Relaxed point defects in ScHf5N4 (C2/m)

Each is one defect in a periodic cell, named by the atoms that it adds and removes. Nearby atoms may have rearranged, and its site needn't be the most stable one. Unless it was free, the lattice is the bulk crystal's, which may come from another functional.

O in place of one N atom (Hf30N23OSc6), relaxed in r2SCAN:
60
Lattice="5.2096 -4.8438 6.2962 5.2096 4.8438 6.2962 -3.1993 0 12.6114" pbc="T T T"
Hf -0.782 0 3.15
Hf 3.34 0 4.243
N 3.073 -1.613 5.781
N 3.073 1.613 5.781
Sc 5.203 -1.644 6.328
Sc -1.601 0 6.312
Sc 5.203 1.644 6.328
N 0.542 0 6.833
Hf 2.744 -3.232 7.288
Hf 2.748 0 7.282
Hf 2.744 3.232 7.288
N 4.863 -3.224 7.891
N 4.868 0 7.88
N 4.863 3.224 7.891
Hf 0.211 -1.616 8.337
Hf 0.211 1.616 8.337
Hf 4.42 -1.612 9.454
Hf 4.42 1.612 9.454
Hf 8.602 -1.619 10.563
Hf 1.807 0 10.578
Hf 8.602 1.619 10.563
N 3.964 -3.231 11.006
N 3.961 0 11.005
N 3.964 3.231 11.006
Hf 6.079 -3.232 11.619
Hf 6.074 0 11.622
Hf 6.079 3.232 11.619
N 1.468 -1.613 12.082
N 8.27 0 12.075
N 1.468 1.613 12.082
Sc 3.612 -1.613 12.604
Sc 3.612 1.613 12.604
N 5.754 -1.612 13.125
N -1.058 0 13.109
N 5.754 1.612 13.125
Hf 1.141 -3.225 13.585
Hf 1.138 0 13.596
Hf 1.141 3.225 13.585
N 3.261 -3.227 14.206
N 3.254 0 14.22
N 3.261 3.227 14.206
Hf -1.388 -1.608 14.633
Hf 5.412 0 14.643
Hf -1.388 1.608 14.633
Hf 2.801 -1.64 15.728
Hf 2.801 1.64 15.728
Hf 7.025 -1.616 16.872
Hf 7.025 1.616 16.872
N 2.354 -3.214 17.304
O 2.35 0 17.346
N 2.354 3.214 17.304
Hf 4.475 -3.225 17.914
Hf 4.51 0 17.909
Hf 4.475 3.225 17.914
N 6.683 0 18.382
N 4.15 -1.608 19.406
N 4.15 1.608 19.406
Hf 3.827 0 20.923
Hf 8.009 0 22.052
Sc 7.219 0 25.194

One interstitial He atom (HeHf30N24Sc6), relaxed in r2SCAN with the lattice free:
61
Lattice="-13.746 0 -0.0701 8.4468 -4.8321 -6.2535 -16.8935 0 12.5069" pbc="T T T"
Hf 0.921 -3.229 -3.111
Hf -1.729 -1.626 -2.077
Hf -8.785 -3.234 -2.027
N -6.586 -3.229 -1.631
N 0.405 -1.613 -1.565
Hf -4.408 -3.229 -1.094
Hf -11.256 -1.615 -0.95
N -2.153 -3.221 -0.578
N -9.063 -1.622 -0.484
Sc -0.018 -3.226 0.011
Sc -6.88 -1.621 -0.044
Sc -0.01 -0.004 0.002
N -4.712 -1.613 0.406
N -11.613 -3.239 0.545
N -11.6 -0.004 0.6
Hf -2.526 -1.612 0.876
Hf -9.354 -3.226 1.042
Hf -9.301 -0.004 0.964
N -14.202 -1.619 1.505
N -7.185 -3.225 1.568
N -7.175 -0.004 1.557
Hf -5.004 -3.22 1.964
Hf -12.106 -1.71 1.999
Hf -5.007 -0.004 1.963
He -11.194 -0.004 2.747
Hf -14.725 -3.232 3.05
Hf -7.526 -1.611 3.142
Hf -14.71 -0.004 3.061
Hf -10.175 -3.214 4.176
Hf -17.231 -1.606 4.226
Hf -10.118 -0.004 4.269
N -15.033 -1.611 4.622
N -8.041 -3.227 4.688
N -8.038 -0.004 4.717
Hf -12.855 -1.611 5.16
Hf -19.702 -3.225 5.304
Hf -19.697 -0.004 5.311
N -10.6 -1.619 5.675
N -17.51 -3.218 5.77
N -17.504 -0.004 5.787
Sc -15.327 -3.219 6.21
Sc -15.334 -0.004 6.225
Sc -8.465 -1.614 6.264
N -13.159 -3.227 6.659
N -13.159 -0.004 6.668
N -20.06 -1.601 6.798
Hf -10.973 -3.228 7.13
Hf -10.976 -0.004 7.165
Hf -17.8 -1.614 7.296
N -22.649 -3.221 7.759
N -15.631 -1.615 7.821
N -22.639 -0.004 7.762
Hf -13.451 -1.62 8.217
Hf -20.553 -3.13 8.253
Hf -20.507 -0.004 8.27
Hf -23.171 -1.608 9.303
Hf -15.947 -0.004 9.412
Hf -25.675 -0.004 10.461
N -23.476 -0.004 10.871
Hf -21.308 -0.004 11.404
N -19.059 -0.004 11.89

One interstitial B atom (BHf40N32Sc8), relaxed in r2SCAN with the lattice free:
81
Lattice="1.5793 -6.4504 -6.3015 -1.5793 -6.4504 6.3015 -13.6909 0 -0.0435" pbc="T T T"
N -9.971 -6.437 -5.841
Hf -7.743 -6.486 -5.318
N 1.17 -8.056 -4.725
N -5.574 -6.448 -4.717
Hf -10.368 -8.056 -4.353
Hf -3.413 -6.432 -4.291
Hf -10.324 -4.817 -4.326
B -8.201 -8.056 -3.687
Hf 0.782 -9.667 -3.154
Hf -6.029 -8.056 -3.16
Hf 0.782 -6.445 -3.154
Hf -6.019 -4.81 -3.171
Hf -8.595 -9.638 -2.067
Hf -8.595 -6.474 -2.067
Hf -8.65 -3.228 -2.064
Hf -1.816 -8.056 -2.029
Hf -1.822 -4.835 -2.048
N -6.443 -9.673 -1.592
N 0.346 -8.056 -1.594
N -6.443 -6.439 -1.592
N 0.354 -4.833 -1.601
N -6.483 -3.223 -1.612
Hf -11.202 -11.282 -1.031
Hf -4.346 -9.675 -0.979
Hf -11.225 -8.056 -1.007
Hf -4.346 -6.437 -0.979
Hf -11.202 -4.831 -1.031
Hf -4.358 -3.217 -1.003
Hf -11.215 -1.606 -1.046
N -9.003 -11.278 -0.55
N -2.144 -9.668 -0.519
N -8.987 -8.056 -0.549
N -2.144 -6.444 -0.519
N -9.003 -4.834 -0.55
N -2.155 -3.22 -0.53
N -8.993 -1.606 -0.534
Sc -6.837 -11.29 -0.011
Sc -13.686 -9.668 -0.049
Sc -6.826 -8.056 0.014
Sc -13.686 -6.445 -0.049
Sc -6.837 -4.822 -0.011
Sc -0.012 -3.227 -0.026
Sc -6.826 -1.606 -0.034
N -4.677 -11.282 0.495
N -11.525 -9.669 0.467
N -4.671 -8.056 0.506
N -11.525 -6.444 0.467
N -4.677 -4.831 0.495
N -11.551 -3.225 0.46
N -4.687 -1.606 0.501
Hf -2.467 -11.279 0.974
Hf -9.313 -9.679 0.958
Hf -2.463 -8.056 0.981
Hf -9.313 -6.433 0.958
Hf -2.467 -4.833 0.974
Hf -9.322 -3.176 0.983
Hf -2.483 -1.606 0.957
N -14.046 -11.279 1.534
N -14.04 -8.056 1.55
N -14.046 -4.833 1.534
N -7.182 -9.672 1.576
N -7.182 -6.441 1.576
N -7.153 -3.214 1.585
Hf -5.006 -9.672 2.024
Hf -11.868 -8.056 1.996
Hf -5.006 -6.44 2.024
Hf -11.903 -4.845 1.975
Hf -4.992 -3.23 2.011
Hf -14.472 -9.671 3.106
Hf -7.625 -8.056 3.13
Hf -14.472 -6.441 3.106
Hf -7.598 -4.852 3.131
Hf -10.229 -6.434 4.238
Hf -3.398 -8.056 4.259
Hf -3.401 -4.827 4.254
N -1.234 -8.056 4.699
N -8.062 -6.439 4.69
N -1.225 -4.829 4.701
Hf -5.937 -6.445 5.298
N -3.734 -6.442 5.772
Sc -1.591 -6.435 6.275

One interstitial C atom (CHf40N32Sc8), relaxed in r2SCAN with the lattice free:
81
Lattice="1.5776 -6.4449 -6.2876 -1.5776 -6.4449 6.2876 -13.6887 0 -0.0465" pbc="T T T"
N -9.964 -6.436 -5.821
Hf -7.753 -6.488 -5.285
N -12.501 -8.049 -4.755
N -5.586 -6.449 -4.706
Hf -10.335 -8.049 -4.32
Hf -3.422 -6.427 -4.279
Hf -10.324 -4.806 -4.313
C -8.184 -8.049 -3.688
Hf -12.895 -9.659 -3.19
Hf -6.067 -8.049 -3.165
Hf -12.895 -6.44 -3.19
Hf -6.019 -4.796 -3.167
Hf -8.597 -9.616 -2.094
Hf -8.597 -6.482 -2.094
Hf -8.65 -3.226 -2.057
Hf -1.809 -8.049 -2.032
Hf -1.819 -4.83 -2.045
N -6.453 -9.655 -1.602
N 0.351 -8.049 -1.591
N -6.453 -6.444 -1.602
N 0.355 -4.828 -1.594
N -6.485 -3.219 -1.609
Hf -11.196 -11.271 -1.03
Hf -4.345 -9.667 -0.99
Hf -11.219 -8.049 -1.004
Hf -4.345 -6.431 -0.99
Hf -11.196 -4.827 -1.03
Hf -4.355 -3.216 -1.002
Hf -11.211 -1.604 -1.042
N -9.002 -11.268 -0.553
N -8.982 -8.049 -0.562
N -9.002 -4.831 -0.553
N -2.143 -9.659 -0.518
N -2.143 -6.439 -0.518
N -2.151 -3.216 -0.527
N -8.995 -1.604 -0.52
Sc -13.683 -9.66 -0.051
Sc -13.683 -6.439 -0.051
Sc -6.84 -11.28 -0.017
Sc -6.827 -8.049 0.009
Sc -6.84 -4.819 -0.017
Sc -0.006 -3.22 -0.018
Sc -6.826 -1.604 -0.038
N -4.68 -11.271 0.49
N -11.522 -9.659 0.466
N -4.673 -8.049 0.493
N -11.522 -6.439 0.466
N -4.68 -4.827 0.49
N -11.541 -3.217 0.467
N -4.687 -1.604 0.498
Hf -9.311 -9.674 0.948
Hf -9.311 -6.425 0.948
Hf -2.469 -11.271 0.972
Hf -2.466 -8.049 0.978
Hf -2.469 -4.828 0.972
Hf -9.33 -3.165 1.003
Hf -2.48 -1.604 0.961
N -14.047 -11.27 1.528
N -14.039 -8.049 1.543
N -14.047 -4.829 1.528
N -7.181 -9.661 1.565
N -7.181 -6.438 1.565
N -7.164 -3.204 1.582
Hf -5.007 -9.662 2.015
Hf -11.869 -8.049 1.992
Hf -5.007 -6.436 2.015
Hf -11.902 -4.847 1.975
Hf -5 -3.226 2.008
Hf -14.465 -9.661 3.099
Hf -7.629 -8.049 3.119
Hf -14.465 -6.437 3.099
Hf -7.597 -4.858 3.12
Hf -3.393 -8.049 4.246
Hf -10.228 -6.427 4.231
Hf -3.396 -4.824 4.243
N -1.23 -8.049 4.695
N -8.062 -6.434 4.678
N -1.223 -4.826 4.694
Hf -5.932 -6.438 5.286
N -3.729 -6.437 5.761
Sc -1.584 -6.433 6.27

One interstitial Cu atom (CuHf40N32Sc8), relaxed in r2SCAN with the lattice free:
81
Lattice="1.5869 -6.4613 -6.335 -1.5869 -6.4613 6.335 -13.7108 0 -0.0331" pbc="T T T"
N -10.001 -6.464 -5.876
Hf -7.72 -6.483 -5.425
N -5.575 -6.465 -4.749
Hf -10.528 -4.848 -4.43
Hf -10.329 -8.063 -4.336
Hf -3.396 -6.469 -4.325
Cu -8.284 -4.848 -3.665
Hf -6.019 -8.084 -3.175
Hf 0.729 -6.464 -3.189
Hf -5.887 -4.848 -3.177
Hf -8.665 -9.686 -2.089
Hf -1.832 -8.071 -2.06
Hf -8.608 -6.52 -1.966
Hf -1.84 -4.848 -2.041
Hf -8.608 -3.177 -1.966
N -6.492 -9.693 -1.626
N 0.347 -8.076 -1.626
N -6.448 -6.479 -1.587
N 0.33 -4.848 -1.611
N -6.448 -3.218 -1.587
Hf -11.239 -4.848 -1.05
Hf -11.24 -11.31 -1.049
Hf -4.372 -9.695 -1.013
Hf -11.234 -8.079 -1.029
Hf -4.355 -6.472 -0.968
Hf -4.355 -3.225 -0.968
Hf -11.234 -1.618 -1.029
N -9.018 -11.31 -0.552
N -2.171 -9.691 -0.554
N -9.007 -8.082 -0.527
N -2.152 -6.463 -0.531
N -9.004 -4.848 -0.532
N -2.152 -3.234 -0.531
N -9.007 -1.614 -0.527
Sc -0.03 -9.671 -0.06
Sc -6.839 -11.31 -0.045
Sc -6.827 -8.091 0.006
Sc -0.001 -6.458 -0.016
Sc -6.833 -4.848 0.022
Sc -0.001 -3.238 -0.016
Sc -6.827 -1.606 0.006
N -4.695 -11.31 0.488
N -11.588 -9.694 0.459
N -4.68 -8.08 0.507
N -11.552 -6.462 0.472
N -4.679 -4.848 0.514
N -11.552 -3.234 0.472
N -4.68 -1.617 0.507
Hf -2.506 -11.31 0.93
Hf -9.307 -9.675 0.91
Hf -2.472 -8.074 0.964
Hf -9.332 -6.465 0.995
Hf -2.469 -4.848 0.982
Hf -9.332 -3.232 0.995
Hf -2.472 -1.622 0.964
N -0.469 -11.31 1.548
N -14.074 -8.076 1.546
N -14.074 -1.621 1.546
N -7.162 -9.693 1.586
N -7.191 -6.471 1.599
N -14.059 -4.848 1.555
N -7.191 -3.226 1.599
Hf -4.983 -9.689 2.01
Hf -11.916 -8.095 1.999
Hf -5.014 -6.461 2.029
Hf -11.893 -4.848 1.977
Hf -5.014 -3.236 2.029
Hf -0.858 -9.694 3.146
Hf -0.792 -6.469 3.149
Hf -0.792 -3.228 3.149
Hf -7.605 -8.073 3.16
Hf -7.623 -4.848 3.152
Hf -10.251 -6.472 4.246
Hf -3.419 -8.087 4.275
Hf -3.415 -4.848 4.265
N -1.239 -8.082 4.709
N -8.079 -6.465 4.709
N -1.247 -4.848 4.696
Hf -5.959 -6.462 5.322
N -3.758 -6.467 5.781
Sc -1.617 -6.487 6.275

One interstitial F atom (FHf40N32Sc8), relaxed in r2SCAN with the lattice free:
81
Lattice="1.603 -6.4585 -6.3131 -1.603 -6.4585 6.3131 -13.6442 0 0.0199" pbc="T T T"
N -9.9 -6.438 -5.775
Hf -7.68 -6.524 -5.348
N -12.397 -8.075 -4.698
N -5.583 -6.448 -4.713
Hf -10.23 -8.064 -4.26
Hf -3.373 -6.457 -4.287
Hf -10.371 -4.846 -4.282
F -7.88 -4.846 -3.75
Hf 0.75 -6.462 -3.164
Hf -5.97 -8.072 -3.139
Hf -5.682 -4.846 -3.088
Hf -8.646 -9.699 -2.031
Hf -1.816 -8.078 -2.035
Hf -8.657 -6.513 -2.006
Hf -1.841 -4.846 -2.036
Hf -8.657 -3.18 -2.006
N -6.488 -9.687 -1.602
N 0.341 -8.08 -1.608
N -6.487 -6.437 -1.635
N 0.325 -4.846 -1.605
N -6.487 -3.255 -1.635
Hf -11.176 -11.305 -0.973
Hf -4.361 -9.691 -0.993
Hf -11.191 -8.076 -0.969
Hf -4.343 -6.465 -0.957
Hf -11.182 -4.846 -1.015
Hf -4.343 -3.227 -0.957
Hf -11.191 -1.617 -0.969
N -8.984 -11.305 -0.455
N -2.157 -9.689 -0.536
N -8.965 -8.067 -0.508
N -2.156 -6.459 -0.521
N -8.968 -4.846 -0.53
N -2.156 -3.234 -0.521
N -8.965 -1.625 -0.508
Sc -6.814 -11.305 0.004
Sc -0.011 -9.679 -0.023
Sc -6.801 -8.079 0.009
Sc -0.005 -6.456 -0.006
Sc -6.812 -4.846 -0.01
Sc -0.005 -3.236 -0.006
Sc -6.801 -1.613 0.009
N -4.662 -11.305 0.498
N -11.503 -9.713 0.538
N -4.668 -8.078 0.521
N -11.501 -6.457 0.52
N -4.668 -4.846 0.538
N -11.501 -3.235 0.52
N -4.668 -1.615 0.521
Hf -2.471 -11.305 0.959
Hf -9.283 -9.627 0.965
Hf -2.469 -8.077 0.978
Hf -9.293 -6.454 0.989
Hf -2.464 -4.846 0.995
Hf -9.293 -3.238 0.989
Hf -2.469 -1.615 0.978
N -14.026 -11.305 1.588
N -7.186 -9.703 1.6
N -14 -8.076 1.615
N -7.181 -6.46 1.602
N -13.981 -4.846 1.613
N -7.181 -3.232 1.602
Hf -4.976 -9.694 2.026
Hf -5.016 -6.459 2.035
Hf -11.818 -4.846 2.027
Hf -5.016 -3.233 2.035
Hf -11.833 -8.087 2.053
Hf -0.853 -9.689 3.149
Hf -7.573 -8.079 3.174
Hf -14.437 -6.462 3.168
Hf -7.633 -4.846 3.161
Hf -14.437 -3.231 3.168
Hf -3.419 -8.073 4.278
Hf -10.249 -6.452 4.282
Hf -3.407 -4.846 4.267
N -1.262 -8.071 4.705
N -8.091 -6.464 4.711
N -1.253 -4.846 4.696
Hf -5.964 -6.46 5.32
N -3.76 -6.462 5.777
Sc -1.614 -6.472 6.29

One interstitial O atom (Hf40N32OSc8), relaxed in r2SCAN with the lattice free:
81
Lattice="1.572 -6.4343 -6.2709 -1.5722 -6.4347 6.2713 -13.7034 -0.0004 -0.0623" pbc="T T T"
N -10.005 -6.454 -5.858
Hf -7.834 -6.464 -5.362
O -5.654 -6.427 -4.791
Hf -10.343 -8.063 -4.337
Hf -10.358 -4.848 -4.34
Hf -3.456 -6.425 -4.244
Hf -6.116 -8.121 -3.188
Hf 0.75 -6.453 -3.182
Hf -6.075 -4.803 -3.172
N -3.966 -4.854 -2.687
Hf -8.715 -9.673 -2.106
Hf -1.799 -8.082 -2.07
Hf -8.697 -6.463 -2.125
Hf -1.801 -4.845 -2.067
Hf -8.72 -3.235 -2.117
N -6.532 -9.672 -1.661
N -6.523 -6.444 -1.691
N -6.528 -3.259 -1.675
N 0.347 -8.065 -1.616
N 0.354 -4.847 -1.615
Hf -11.241 -11.28 -1.077
Hf -11.243 -8.067 -1.075
Hf -4.371 -6.414 -1.102
Hf -11.239 -4.847 -1.075
Hf -4.367 -3.283 -1.099
Hf -11.243 -1.633 -1.071
Hf -4.389 -9.658 -1.047
N -9.032 -11.288 -0.569
N -2.181 -9.675 -0.562
N -9.033 -8.063 -0.595
N -2.167 -6.452 -0.554
N -9.028 -4.851 -0.601
N -2.169 -3.243 -0.559
N -9.027 -1.625 -0.582
Sc -6.873 -11.256 -0.142
Sc -6.873 -8.057 -0.074
Sc -6.888 -4.851 -0.053
Sc -6.863 -1.671 -0.121
Sc -0.023 -9.676 -0.039
Sc -0.011 -6.456 -0.03
Sc -0.014 -3.238 -0.033
N -11.577 -9.674 0.418
N -11.567 -6.458 0.418
N -4.71 -4.849 0.422
N -11.573 -3.24 0.421
N -4.737 -11.285 0.462
N -4.708 -8.068 0.454
N -4.724 -1.624 0.454
Hf -2.502 -11.288 0.912
Hf -9.371 -9.67 0.903
Hf -2.512 -8.069 0.932
Hf -9.364 -6.455 0.886
Hf -9.365 -3.236 0.891
Hf -2.515 -1.628 0.93
Hf -2.499 -4.847 0.95
N -14.081 -11.282 1.479
N -7.243 -9.706 1.506
N -14.075 -8.065 1.481
N -7.232 -6.459 1.503
N -14.071 -4.851 1.48
N -7.232 -3.222 1.508
N -14.081 -1.631 1.48
Hf -11.905 -8.068 1.934
Hf -11.901 -4.847 1.94
Hf -5.098 -9.72 2.002
Hf -5.063 -6.467 1.96
Hf -5.061 -3.222 1.962
Hf -7.677 -4.854 3.049
Hf -0.817 -9.676 3.09
Hf -7.692 -8.026 3.051
Hf -0.81 -6.455 3.091
Hf -0.809 -3.24 3.089
Hf -3.379 -8.046 4.199
Hf -10.283 -6.456 4.169
Hf -3.394 -4.846 4.198
N -8.107 -6.458 4.624
N -1.236 -4.848 4.645
N -1.226 -8.064 4.652
Hf -5.966 -6.471 5.226
N -3.75 -6.453 5.703
Sc -1.592 -6.456 6.233

One interstitial H atom (HHf40N32Sc8), relaxed in r2SCAN with the lattice free:
81
Lattice="1.5928 -6.4518 -6.305 -1.5928 -6.4518 6.305 -13.6244 0 0.0028" pbc="T T T"
N -9.904 -6.454 -5.82
Hf -7.693 -6.454 -5.335
N -5.566 -6.458 -4.731
Hf -10.225 -8.058 -4.299
Hf -3.404 -6.454 -4.299
Hf -10.267 -4.841 -4.295
H -8.052 -4.841 -3.699
Hf -6.027 -8.068 -3.18
Hf 0.773 -6.454 -3.178
Hf -5.986 -4.841 -3.174
Hf -1.828 -8.065 -2.057
Hf -8.617 -6.45 -2.067
Hf -8.617 -3.233 -2.067
Hf -8.643 -9.679 -2.048
Hf -1.828 -4.841 -2.049
N -6.478 -9.68 -1.623
N 0.336 -8.069 -1.626
N -6.458 -6.457 -1.618
N 0.329 -4.841 -1.621
N -6.458 -3.226 -1.618
Hf -11.176 -11.293 -1.001
Hf -4.359 -9.68 -1.012
Hf -11.17 -8.066 -1.007
Hf -4.355 -6.454 -1.004
Hf -11.167 -4.841 -1.032
Hf -4.355 -3.229 -1.004
Hf -11.17 -1.617 -1.007
N -8.974 -11.293 -0.534
N -2.158 -9.68 -0.545
N -8.968 -8.065 -0.543
N -2.154 -6.454 -0.534
N -8.959 -4.841 -0.541
N -2.154 -3.229 -0.534
N -8.968 -1.617 -0.543
Sc -6.819 -11.293 -0.024
Sc -0.014 -9.676 -0.029
Sc -6.819 -8.071 -0.021
Sc -0.006 -6.454 -0.029
Sc -6.813 -4.841 -0.021
Sc -0.006 -3.229 -0.029
Sc -6.819 -1.612 -0.021
N -4.672 -11.293 0.486
N -11.496 -9.681 0.485
N -4.672 -8.067 0.49
N -11.479 -6.454 0.488
N -4.669 -4.841 0.497
N -11.479 -3.229 0.488
N -4.672 -1.616 0.49
Hf -9.278 -6.456 0.947
Hf -9.278 -3.227 0.947
Hf -2.474 -11.293 0.956
Hf -9.285 -9.68 0.97
Hf -2.471 -8.068 0.959
Hf -2.466 -4.841 0.965
Hf -2.471 -1.615 0.959
N -13.992 -11.293 1.564
N -7.159 -9.676 1.574
N -13.978 -8.067 1.574
N -7.168 -6.454 1.573
N -13.971 -4.841 1.577
N -7.168 -3.229 1.573
N -13.978 -1.616 1.574
Hf -4.997 -9.681 2.006
Hf -11.817 -8.077 2.006
Hf -5.004 -6.456 2.011
Hf -11.806 -4.841 1.997
Hf -5.004 -3.227 2.011
Hf -0.82 -9.681 3.127
Hf -7.62 -8.067 3.125
Hf -0.792 -6.457 3.127
Hf -7.634 -4.841 3.125
Hf -0.792 -3.226 3.127
Hf -3.42 -8.07 4.248
Hf -3.417 -4.841 4.248
Hf -10.235 -6.456 4.257
N -1.256 -8.066 4.679
N -8.071 -6.455 4.682
N -1.256 -4.841 4.677
Hf -5.952 -6.455 5.293
N -3.751 -6.455 5.76
Sc -1.607 -6.459 6.276

One interstitial S atom (Hf40N32SSc8), relaxed in r2SCAN with the lattice free:
81
Lattice="1.5845 -6.4579 -6.3069 -1.5874 -6.4589 6.3073 -13.7381 -0.0033 -0.0407" pbc="T T T"
N -9.918 -6.454 -5.87
Hf -7.71 -6.451 -5.407
N -12.457 -8.045 -4.776
N -5.621 -6.442 -4.78
Hf -10.276 -8.063 -4.339
Hf -3.476 -6.452 -4.328
Hf -10.005 -4.831 -4.301
N -1.321 -6.443 -3.709
Hf -6.017 -8.059 -3.207
Hf -6.048 -4.83 -3.215
Hf 0.746 -6.557 -3.099
Hf -8.641 -9.67 -2.112
Hf -1.774 -8.02 -2.127
Hf -8.608 -6.439 -2.078
Hf -1.746 -4.866 -2.111
Hf -8.622 -3.222 -2.08
N -6.47 -9.671 -1.658
N -13.329 -8.054 -1.652
N -13.32 -4.85 -1.666
N -6.467 -3.215 -1.652
N -6.464 -6.441 -1.65
Hf -11.191 -11.286 -1.053
Hf -11.162 -8.059 -1.062
Hf -11.187 -4.821 -1.053
Hf -4.337 -9.661 -1.038
Hf -4.347 -6.441 -1.019
Hf -4.329 -3.22 -1.041
Hf -11.174 -1.604 -1.044
N -8.971 -11.285 -0.6
N -2.14 -9.667 -0.567
N -8.97 -8.05 -0.579
N -2.114 -6.442 -0.574
N -8.969 -4.828 -0.555
N -2.129 -3.214 -0.558
N -8.976 -1.605 -0.585
Sc -13.675 -9.585 -0.187
Sc -6.834 -11.286 -0.074
Sc -6.822 -8.054 -0.063
Sc -6.821 -4.828 -0.053
Sc -13.704 -3.217 -0.055
Sc -6.83 -1.605 -0.07
Sc -13.691 -6.433 -0.028
N -11.498 -9.656 0.433
N -11.519 -6.442 0.434
N -11.524 -3.216 0.447
N -4.711 -11.297 0.453
N -4.664 -8.052 0.463
N -4.662 -4.831 0.46
N -4.677 -1.598 0.463
Hf -9.29 -9.665 0.897
Hf -2.446 -8.07 0.941
Hf -9.307 -6.44 0.928
Hf -2.449 -4.814 0.939
Hf -9.308 -3.216 0.925
Hf -2.582 -11.344 0.966
Hf -2.47 -1.566 0.995
N -7.194 -9.673 1.526
N -14.033 -8.051 1.516
N -7.18 -6.44 1.538
N -14.04 -4.83 1.519
N -7.19 -3.217 1.53
S -13.962 -11.277 1.554
Hf -5.055 -9.646 1.98
Hf -11.855 -8.056 1.955
Hf -5.018 -6.442 1.976
Hf -11.853 -4.828 1.962
Hf -5.038 -3.233 1.975
Hf -7.605 -8.055 3.099
Hf -14.492 -6.425 3.068
Hf -7.605 -4.828 3.102
Hf -14.464 -3.262 3.066
Hf -14.514 -9.527 3.18
Hf -3.398 -8.074 4.23
Hf -10.227 -6.441 4.194
Hf -3.369 -4.811 4.222
N -8.064 -6.448 4.648
N -1.19 -8.038 4.696
N -1.176 -4.823 4.673
Hf -5.939 -6.453 5.249
N -3.735 -6.451 5.77
Sc -15.255 -6.518 6.123
